Relaxed structures from a DFT study of SiMe3Cl adsorbed on bare Cu2O(111)

They can include metastable forms and reference structures, such as a clean host or a free molecule. Learned potentials proposed many of the starting structures, and made any amorphous part.

A slab (C3ClCu64H9O32Si), relaxed in r2SCAN+rVV10 with the first 48 atoms held:
110
Lattice="11.9648 0 0 -5.9824 10.3618 0 0 0 30" pbc="T T F"
O 3.5 1.739 5
O 9.482 1.739 5
O 0.509 6.92 5
O 6.491 6.92 5
Cu -1.04 2.603 5.627
Cu 4.942 2.603 5.627
Cu -4.031 7.784 5.627
Cu 1.951 7.784 5.627
Cu 3.378 0.077 5.687
Cu 9.361 0.077 5.687
Cu 2.124 2.662 5.716
Cu 8.107 2.662 5.716
Cu 0.387 5.258 5.687
Cu 6.369 5.258 5.687
Cu -0.867 7.843 5.716
Cu 5.116 7.843 5.716
O 0.505 3.472 6.111
O 6.487 3.472 6.111
O -2.486 8.653 6.111
O 3.496 8.653 6.111
Cu -2.011 4.684 6.224
Cu 3.971 4.684 6.224
Cu -5.002 9.865 6.224
Cu 0.98 9.865 6.224
O -0.15 0.395 7.472
O 5.833 0.395 7.472
O -3.141 5.576 7.472
O 2.841 5.576 7.472
Cu 0.05 3.676 7.914
Cu 6.032 3.676 7.914
Cu -2.941 8.857 7.914
Cu 3.041 8.857 7.914
Cu 1.334 1.229 8.211
Cu 4.325 1.218 8.158
Cu 7.316 1.229 8.211
Cu 10.307 1.218 8.158
Cu -1.658 6.41 8.211
Cu 1.334 6.399 8.158
Cu 4.325 6.41 8.211
Cu 7.316 6.399 8.158
Cu 2.772 3.872 8.253
Cu 8.754 3.872 8.253
Cu -0.219 9.053 8.253
Cu 5.763 9.053 8.253
O 2.842 2.11 8.836
O 8.824 2.11 8.836
O -0.149 7.291 8.836
O 5.833 7.291 8.836
O -0.326 3.683 9.731
O 5.765 3.903 9.742
O -3.175 9.094 9.739
O 2.771 8.921 9.752
Cu -1.74 4.732 10.308
Cu 4.18 4.672 10.327
Cu 1.3 9.921 10.284
Cu -0.278 1.973 10.448
Cu 5.816 2.191 10.447
Cu 1.169 4.519 10.427
Cu 7.267 4.79 10.373
Cu 2.702 7.182 10.394
Cu -3.156 7.38 10.443
Cu -1.68 9.986 10.381
Cu 4.269 9.742 10.477
Cu -4.692 9.872 10.468
Cu 8.744 1.831 10.661
Cu 2.889 2.143 10.665
Cu -0.203 7.02 10.662
Cu 5.935 7.289 10.671
O 5.819 0.454 11.049
O 2.63 5.448 11.046
O -3.196 5.644 11.048
O 11.717 0.269 11.179
Cu 0.138 9.562 12.436
O 8.611 1.449 12.483
O 2.955 2.197 12.505
Cu 8.989 4.407 12.459
O -0.264 6.662 12.491
O 6.071 7.279 12.516
Cu 3.662 5.486 12.631
Cu 2.982 0.355 12.751
Cu 1.213 2.704 12.823
Cu -4.345 8.248 12.793
Cu 7.308 2.697 12.878
Cu 4.511 3.129 12.865
Cu -0.455 4.869 12.878
Cu 6.058 5.481 12.943
Cu 4.354 7.822 12.915
Cu -1.576 7.907 12.851
Cu 2.606 10.01 12.891
Cu 0.257 0.2 12.99
Cu 10.133 2.366 12.968
Cu 1.295 7.532 12.971
O -2.844 9.041 13.424
O -0.361 3.2 13.572
O 6.048 3.789 13.559
O 2.772 8.351 13.594
H 2.794 1.848 15.146
Cl 5.871 10.136 15.13
H 3.133 0.163 15.579
H -0.011 3.009 15.788
C 2.736 1.111 15.951
Si 1.008 0.925 16.581
H 3.377 1.459 16.767
C 0.094 2.518 16.76
H -0.904 2.36 17.174
H 0.641 3.185 17.433
H -4.569 9.242 17.907
C -5.07 10.196 18.079
H 5.86 9.996 18.36
H 1.403 0.326 18.924

A slab (C3ClCu64H9O32Si), relaxed in r2SCAN+rVV10 with the first 48 atoms held:
110
Lattice="11.9648 0 0 -5.9824 10.3618 0 0 0 30" pbc="T T F"
O 3.5 1.739 5
O 9.482 1.739 5
O 0.509 6.92 5
O 6.491 6.92 5
Cu -1.04 2.603 5.627
Cu 4.942 2.603 5.627
Cu -4.031 7.784 5.627
Cu 1.951 7.784 5.627
Cu 3.378 0.077 5.687
Cu 9.361 0.077 5.687
Cu 2.124 2.662 5.716
Cu 8.107 2.662 5.716
Cu 0.387 5.258 5.687
Cu 6.369 5.258 5.687
Cu -0.867 7.843 5.716
Cu 5.116 7.843 5.716
O 0.505 3.472 6.111
O 6.487 3.472 6.111
O -2.486 8.653 6.111
O 3.496 8.653 6.111
Cu -2.011 4.684 6.224
Cu 3.971 4.684 6.224
Cu -5.002 9.865 6.224
Cu 0.98 9.865 6.224
O -0.15 0.395 7.472
O 5.833 0.395 7.472
O -3.141 5.576 7.472
O 2.841 5.576 7.472
Cu 0.05 3.676 7.914
Cu 6.032 3.676 7.914
Cu -2.941 8.857 7.914
Cu 3.041 8.857 7.914
Cu 1.334 1.229 8.211
Cu 4.325 1.218 8.158
Cu 7.316 1.229 8.211
Cu 10.307 1.218 8.158
Cu -1.658 6.41 8.211
Cu 1.334 6.399 8.158
Cu 4.325 6.41 8.211
Cu 7.316 6.399 8.158
Cu 2.772 3.872 8.253
Cu 8.754 3.872 8.253
Cu -0.219 9.053 8.253
Cu 5.763 9.053 8.253
O 2.842 2.11 8.836
O 8.824 2.11 8.836
O -0.149 7.291 8.836
O 5.833 7.291 8.836
O -0.323 3.675 9.732
O 5.768 3.902 9.743
O -3.174 9.105 9.739
O 2.769 8.926 9.751
Cu -1.734 4.731 10.307
Cu 4.184 4.673 10.327
Cu 1.297 9.923 10.285
Cu 1.17 4.518 10.428
Cu 7.27 4.792 10.371
Cu 2.703 7.187 10.393
Cu -3.152 7.388 10.431
Cu -1.677 9.99 10.383
Cu -0.274 1.967 10.46
Cu 5.816 2.191 10.45
Cu 4.267 9.741 10.482
Cu -4.697 9.876 10.463
Cu 8.746 1.83 10.66
Cu 2.885 2.147 10.669
Cu -0.19 7.021 10.661
Cu 5.932 7.288 10.666
O 2.632 5.452 11.04
O -3.192 5.653 11.038
O 5.819 0.455 11.058
O 11.715 0.259 11.192
O 8.61 1.453 12.482
O 2.954 2.214 12.511
Cu 8.987 4.425 12.458
O -0.241 6.68 12.492
O 6.076 7.285 12.508
Cu 0.165 9.581 12.454
Cu 3.659 5.498 12.629
Cu -4.346 8.279 12.748
Cu 2.992 0.386 12.79
Cu 1.213 2.725 12.83
Cu -1.56 7.921 12.83
Cu 7.31 2.705 12.877
Cu 4.51 3.14 12.878
Cu -0.452 4.887 12.876
Cu 6.06 5.484 12.931
Cu 4.364 7.833 12.917
Cu 2.62 10.019 12.908
Cu 0.287 0.174 12.997
Cu 10.128 2.384 12.957
Cu 1.316 7.547 12.983
O -2.838 9.049 13.399
O -0.37 3.217 13.557
O 6.052 3.798 13.561
O 2.791 8.363 13.618
H 7.127 7.302 15.064
Cl -0.132 0.235 15.172
H -2.902 9.572 15.574
H 5.484 7.357 15.724
C 6.538 7.528 15.957
Si -5.124 9.258 16.543
C -3.346 9.749 16.557
H 6.833 6.82 16.738
H 2.759 0.44 16.82
H -2.804 9.149 17.294
H 4.881 9.403 18.041
C 5.945 9.631 18.126
H 0.068 0.319 18.405
H 6.358 9.023 18.935

A slab (C3ClCu64H9O32Si), relaxed in r2SCAN+rVV10 with the first 48 atoms held:
110
Lattice="11.9648 0 0 -5.9824 10.3618 0 0 0 30" pbc="T T F"
O 3.5 1.739 5
O 9.482 1.739 5
O 0.509 6.92 5
O 6.491 6.92 5
Cu -1.04 2.603 5.627
Cu 4.942 2.603 5.627
Cu -4.031 7.784 5.627
Cu 1.951 7.784 5.627
Cu 3.378 0.077 5.687
Cu 9.361 0.077 5.687
Cu 2.124 2.662 5.716
Cu 8.107 2.662 5.716
Cu 0.387 5.258 5.687
Cu 6.369 5.258 5.687
Cu -0.867 7.843 5.716
Cu 5.116 7.843 5.716
O 0.505 3.472 6.111
O 6.487 3.472 6.111
O -2.486 8.653 6.111
O 3.496 8.653 6.111
Cu -2.011 4.684 6.224
Cu 3.971 4.684 6.224
Cu -5.002 9.865 6.224
Cu 0.98 9.865 6.224
O -0.15 0.395 7.472
O 5.833 0.395 7.472
O -3.141 5.576 7.472
O 2.841 5.576 7.472
Cu 0.05 3.676 7.914
Cu 6.032 3.676 7.914
Cu -2.941 8.857 7.914
Cu 3.041 8.857 7.914
Cu 1.334 1.229 8.211
Cu 4.325 1.218 8.158
Cu 7.316 1.229 8.211
Cu 10.307 1.218 8.158
Cu -1.658 6.41 8.211
Cu 1.334 6.399 8.158
Cu 4.325 6.41 8.211
Cu 7.316 6.399 8.158
Cu 2.772 3.872 8.253
Cu 8.754 3.872 8.253
Cu -0.219 9.053 8.253
Cu 5.763 9.053 8.253
O 2.842 2.11 8.836
O 8.824 2.11 8.836
O -0.149 7.291 8.836
O 5.833 7.291 8.836
O -0.323 3.683 9.731
O 5.768 3.898 9.743
O -3.175 9.099 9.738
O 2.768 8.925 9.751
Cu -1.738 4.733 10.307
Cu 4.186 4.672 10.327
Cu 1.297 9.924 10.283
Cu 1.173 4.521 10.425
Cu 7.269 4.786 10.374
Cu 2.704 7.186 10.392
Cu -3.153 7.38 10.43
Cu -1.678 9.987 10.379
Cu -0.276 1.974 10.454
Cu 5.817 2.188 10.451
Cu 4.267 9.743 10.477
Cu -4.697 9.874 10.459
Cu 8.746 1.832 10.661
Cu 2.884 2.15 10.668
Cu -0.19 7.011 10.661
Cu 5.927 7.283 10.669
O 2.635 5.451 11.041
O -3.195 5.647 11.046
O 5.817 0.452 11.058
O 11.715 0.267 11.181
Cu 0.165 9.568 12.447
O 8.613 1.45 12.482
O 2.952 2.212 12.51
Cu 8.998 4.412 12.458
O -0.244 6.658 12.49
O 6.072 7.278 12.514
Cu 3.657 5.488 12.633
Cu -4.344 8.273 12.72
Cu 2.99 0.38 12.768
Cu -1.558 7.908 12.819
Cu 1.212 2.707 12.853
Cu 7.311 2.7 12.878
Cu 4.51 3.134 12.882
Cu -0.45 4.867 12.888
Cu 6.058 5.479 12.939
Cu 4.358 7.822 12.921
Cu 2.617 10.014 12.9
Cu 0.297 0.164 12.983
Cu 10.133 2.37 12.971
Cu 1.31 7.533 12.978
O -2.835 9.043 13.376
O -0.368 3.201 13.582
O 6.052 3.791 13.564
O 2.782 8.357 13.608
Cl 11.781 0.017 15.141
H -4.132 7.455 15.094
H -2.748 10.091 15.475
H 6.219 7.167 15.774
C 7.209 7.578 15.982
C -3.227 10.248 16.444
Si -4.842 9.353 16.502
H 2.627 0.956 16.615
H 7.656 6.987 16.788
H -2.562 9.855 17.219
H 5.237 9.094 18.076
C 6.22 9.565 18.11
H 0.106 0.257 18.357
H -5.173 9.097 18.917

A slab (C3ClCu64H9O32Si), relaxed in r2SCAN+rVV10 with the first 48 atoms held:
110
Lattice="11.9648 0 0 -5.9824 10.3618 0 0 0 30" pbc="T T F"
O 3.5 1.739 5
O 9.482 1.739 5
O 0.509 6.92 5
O 6.491 6.92 5
Cu -1.04 2.603 5.627
Cu 4.942 2.603 5.627
Cu -4.031 7.784 5.627
Cu 1.951 7.784 5.627
Cu 3.378 0.077 5.687
Cu 9.361 0.077 5.687
Cu 2.124 2.662 5.716
Cu 8.107 2.662 5.716
Cu 0.387 5.258 5.687
Cu 6.369 5.258 5.687
Cu -0.867 7.843 5.716
Cu 5.116 7.843 5.716
O 0.505 3.472 6.111
O 6.487 3.472 6.111
O -2.486 8.653 6.111
O 3.496 8.653 6.111
Cu -2.011 4.684 6.224
Cu 3.971 4.684 6.224
Cu -5.002 9.865 6.224
Cu 0.98 9.865 6.224
O -0.15 0.395 7.472
O 5.833 0.395 7.472
O -3.141 5.576 7.472
O 2.841 5.576 7.472
Cu 0.05 3.676 7.914
Cu 6.032 3.676 7.914
Cu -2.941 8.857 7.914
Cu 3.041 8.857 7.914
Cu 1.334 1.229 8.211
Cu 4.325 1.218 8.158
Cu 7.316 1.229 8.211
Cu 10.307 1.218 8.158
Cu -1.658 6.41 8.211
Cu 1.334 6.399 8.158
Cu 4.325 6.41 8.211
Cu 7.316 6.399 8.158
Cu 2.772 3.872 8.253
Cu 8.754 3.872 8.253
Cu -0.219 9.053 8.253
Cu 5.763 9.053 8.253
O 2.842 2.11 8.836
O 8.824 2.11 8.836
O -0.149 7.291 8.836
O 5.833 7.291 8.836
O -0.314 3.689 9.733
O 5.777 3.911 9.743
O 2.753 8.912 9.749
O -3.178 9.104 9.741
Cu -1.734 4.736 10.304
Cu 4.19 4.678 10.321
Cu 1.293 9.92 10.294
Cu -0.287 1.973 10.437
Cu 1.182 4.521 10.434
Cu 7.277 4.798 10.376
Cu 2.701 7.176 10.4
Cu -3.15 7.389 10.442
Cu -4.713 9.872 10.444
Cu -1.677 9.989 10.379
Cu 5.826 2.2 10.45
Cu 4.252 9.732 10.475
Cu 8.747 1.835 10.656
Cu 2.939 2.145 10.665
Cu -0.209 7.015 10.664
Cu 5.94 7.303 10.67
O 5.816 0.462 11.053
O 2.644 5.446 11.059
O -3.187 5.654 11.05
O 11.697 0.267 11.161
O 8.632 1.468 12.473
O 3.048 2.203 12.507
Cu 9.031 4.429 12.469
O -0.28 6.655 12.494
O 6.077 7.319 12.516
Cu 0.123 9.583 12.453
Cu 3.695 5.463 12.633
Cu 3.046 0.38 12.833
Cu 1.304 2.712 12.818
Cu -4.332 8.283 12.79
Cu 0.455 0.261 12.922
Cu 7.349 2.723 12.892
Cu 4.588 3.143 12.898
Cu -0.419 4.851 12.88
Cu 4.337 7.825 12.869
Cu -1.578 7.913 12.864
Cu 2.593 10.027 12.887
Cu 10.168 2.378 12.952
Cu 6.088 5.522 12.951
Cu 1.274 7.539 12.963
O -0.291 3.17 13.542
O -2.837 9.052 13.461
O 6.113 3.836 13.581
O 2.762 8.355 13.571
H 5.516 9.783 14.331
H 0.241 1.047 14.879
C 0.028 0 15.149
H -5.038 9.851 15.452
Cl 9.14 1.197 15.828
H 3.572 8.305 15.869
Si 10.702 0.006 16.516
C 4.059 8.66 16.781
H 4.865 7.968 17.041
H 3.324 8.646 17.588
H -0.221 1.814 17.826
C 11.39 0.804 18.041
H 0.264 0.224 18.432
H 10.63 0.87 18.821

A slab (C3ClCu64H9O32Si), relaxed in r2SCAN+rVV10 with the first 48 atoms held:
110
Lattice="11.9648 0 0 -5.9824 10.3618 0 0 0 30" pbc="T T F"
O 3.5 1.739 5
O 9.482 1.739 5
O 0.509 6.92 5
O 6.491 6.92 5
Cu -1.04 2.603 5.627
Cu 4.942 2.603 5.627
Cu -4.031 7.784 5.627
Cu 1.951 7.784 5.627
Cu 3.378 0.077 5.687
Cu 9.361 0.077 5.687
Cu 2.124 2.662 5.716
Cu 8.107 2.662 5.716
Cu 0.387 5.258 5.687
Cu 6.369 5.258 5.687
Cu -0.867 7.843 5.716
Cu 5.116 7.843 5.716
O 0.505 3.472 6.111
O 6.487 3.472 6.111
O -2.486 8.653 6.111
O 3.496 8.653 6.111
Cu -2.011 4.684 6.224
Cu 3.971 4.684 6.224
Cu -5.002 9.865 6.224
Cu 0.98 9.865 6.224
O -0.15 0.395 7.472
O 5.833 0.395 7.472
O -3.141 5.576 7.472
O 2.841 5.576 7.472
Cu 0.05 3.676 7.914
Cu 6.032 3.676 7.914
Cu -2.941 8.857 7.914
Cu 3.041 8.857 7.914
Cu 1.334 1.229 8.211
Cu 4.325 1.218 8.158
Cu 7.316 1.229 8.211
Cu 10.307 1.218 8.158
Cu -1.658 6.41 8.211
Cu 1.334 6.399 8.158
Cu 4.325 6.41 8.211
Cu 7.316 6.399 8.158
Cu 2.772 3.872 8.253
Cu 8.754 3.872 8.253
Cu -0.219 9.053 8.253
Cu 5.763 9.053 8.253
O 2.842 2.11 8.836
O 8.824 2.11 8.836
O -0.149 7.291 8.836
O 5.833 7.291 8.836
O 5.796 3.891 9.747
O 2.695 8.91 9.74
O -3.232 9.122 9.724
O -0.184 3.796 9.753
Cu -1.671 4.767 10.301
Cu -4.802 9.88 10.336
Cu -0.275 2.052 10.385
Cu 5.839 2.161 10.414
Cu 4.278 4.733 10.414
Cu 7.297 4.799 10.357
Cu -3.158 7.418 10.447
Cu -1.725 9.943 10.403
Cu 1.303 4.634 10.494
Cu 2.731 7.226 10.495
Cu 4.172 9.735 10.487
Cu 1.258 9.818 10.465
Cu 8.899 1.907 10.669
Cu 3.005 2.241 10.665
Cu -0.307 7.151 10.656
Cu 5.959 7.374 10.66
O 5.776 0.418 11.044
O -3.163 5.666 10.999
O 11.621 0.318 11.052
O 2.774 5.524 11.194
Cu 0.764 0.688 12.538
O 9.026 1.632 12.5
O 3.239 2.432 12.498
Cu 9.176 4.599 12.52
O -0.415 7.045 12.487
O 6.079 7.49 12.495
Cu 1.113 8.183 12.492
Cu 4.317 8.041 12.677
Cu -0.35 5.223 12.798
Cu 6.232 5.667 12.81
Cu -1.746 8.272 12.807
Cu 6.073 0.379 12.869
Cu -1.439 2.622 12.941
Cu 7.649 2.802 12.943
Cu 1.518 2.993 12.88
Cu 4.867 3.225 12.858
Cu 3.716 5.457 12.853
Cu -4.442 8.58 12.868
Cu 2.734 10.209 12.921
Cu 3.114 0.664 12.993
O -0.044 3.598 13.538
O 6.392 3.993 13.459
O 2.7 8.427 13.607
O -2.975 9.345 13.584
H 2.507 5.447 14.412
H 4.272 5.971 14.65
Cl 6.613 0.732 14.87
C 3.227 6.029 15.031
H 0.261 6.996 15.094
Si 2.593 7.798 15.177
C 0.834 7.666 15.742
H 0.33 8.631 15.775
H 4.703 8.873 15.871
H 3.259 5.487 15.98
C 3.68 8.838 16.256
H 3.296 9.86 16.294
H 0.821 7.235 16.748
H 3.719 8.454 17.278

A slab (C3ClCu64H9O32Si), relaxed in r2SCAN+rVV10 with the first 48 atoms held:
110
Lattice="11.9648 0 0 -5.9824 10.3618 0 0 0 30" pbc="T T F"
O 3.5 1.739 5
O 9.482 1.739 5
O 0.509 6.92 5
O 6.491 6.92 5
Cu -1.04 2.603 5.627
Cu 4.942 2.603 5.627
Cu -4.031 7.784 5.627
Cu 1.951 7.784 5.627
Cu 3.378 0.077 5.687
Cu 9.361 0.077 5.687
Cu 2.124 2.662 5.716
Cu 8.107 2.662 5.716
Cu 0.387 5.258 5.687
Cu 6.369 5.258 5.687
Cu -0.867 7.843 5.716
Cu 5.116 7.843 5.716
O 0.505 3.472 6.111
O 6.487 3.472 6.111
O -2.486 8.653 6.111
O 3.496 8.653 6.111
Cu -2.011 4.684 6.224
Cu 3.971 4.684 6.224
Cu -5.002 9.865 6.224
Cu 0.98 9.865 6.224
O -0.15 0.395 7.472
O 5.833 0.395 7.472
O -3.141 5.576 7.472
O 2.841 5.576 7.472
Cu 0.05 3.676 7.914
Cu 6.032 3.676 7.914
Cu -2.941 8.857 7.914
Cu 3.041 8.857 7.914
Cu 1.334 1.229 8.211
Cu 4.325 1.218 8.158
Cu 7.316 1.229 8.211
Cu 10.307 1.218 8.158
Cu -1.658 6.41 8.211
Cu 1.334 6.399 8.158
Cu 4.325 6.41 8.211
Cu 7.316 6.399 8.158
Cu 2.772 3.872 8.253
Cu 8.754 3.872 8.253
Cu -0.219 9.053 8.253
Cu 5.763 9.053 8.253
O 2.842 2.11 8.836
O 8.824 2.11 8.836
O -0.149 7.291 8.836
O 5.833 7.291 8.836
O -0.257 3.767 9.746
O 5.805 3.943 9.741
O 2.666 8.972 9.724
O -3.165 8.992 9.754
Cu -4.734 9.817 10.308
Cu 1.236 9.973 10.33
Cu -0.282 2.019 10.365
Cu 1.261 4.609 10.405
Cu -1.737 4.677 10.409
Cu 2.711 7.263 10.419
Cu 4.183 9.768 10.431
Cu -1.699 9.954 10.373
Cu 5.837 2.26 10.502
Cu 4.307 4.747 10.465
Cu 7.288 4.761 10.482
Cu -3.142 7.29 10.505
Cu 8.782 1.899 10.655
Cu 3.024 2.085 10.672
Cu -0.215 7.027 10.659
Cu 5.839 7.432 10.662
O 11.679 0.283 11.001
O 5.754 0.513 11.049
O 2.739 5.528 11.049
O -3.181 5.569 11.193
Cu 0.806 0.469 12.54
O 8.732 1.71 12.487
O 3.306 2.083 12.504
Cu 5.653 5.669 12.497
O -0.274 6.696 12.487
O 5.862 7.56 12.494
Cu -0.003 9.709 12.519
Cu 7.375 2.96 12.676
Cu 10.384 2.488 12.817
Cu -2.654 4.768 12.843
Cu 4.134 8.101 12.814
Cu -4.49 8.41 12.804
Cu 3.2 0.289 12.94
Cu 4.7 3.246 12.92
Cu -0.147 4.89 12.857
Cu 2.916 5.265 12.872
Cu -1.62 7.905 12.873
Cu 2.523 10.278 12.866
Cu 1.605 2.691 12.951
Cu 1.19 7.691 12.99
O -0.053 3.19 13.468
O -2.924 8.953 13.536
O 6.23 4.167 13.603
O 2.588 8.627 13.588
H -3.268 5.846 14.398
H 9.154 4.065 14.646
Cl 2.885 4.603 14.869
C 8.567 4.934 15.023
H 6.22 6.983 15.121
Si 6.725 4.569 15.174
H 6.883 2.198 15.844
H 4.851 6.08 15.795
C 5.938 6.14 15.76
H -2.914 5.189 15.97
C 6.394 3.092 16.242
H 5.319 2.9 16.288
H 6.305 6.36 16.767
H 6.754 3.244 17.262
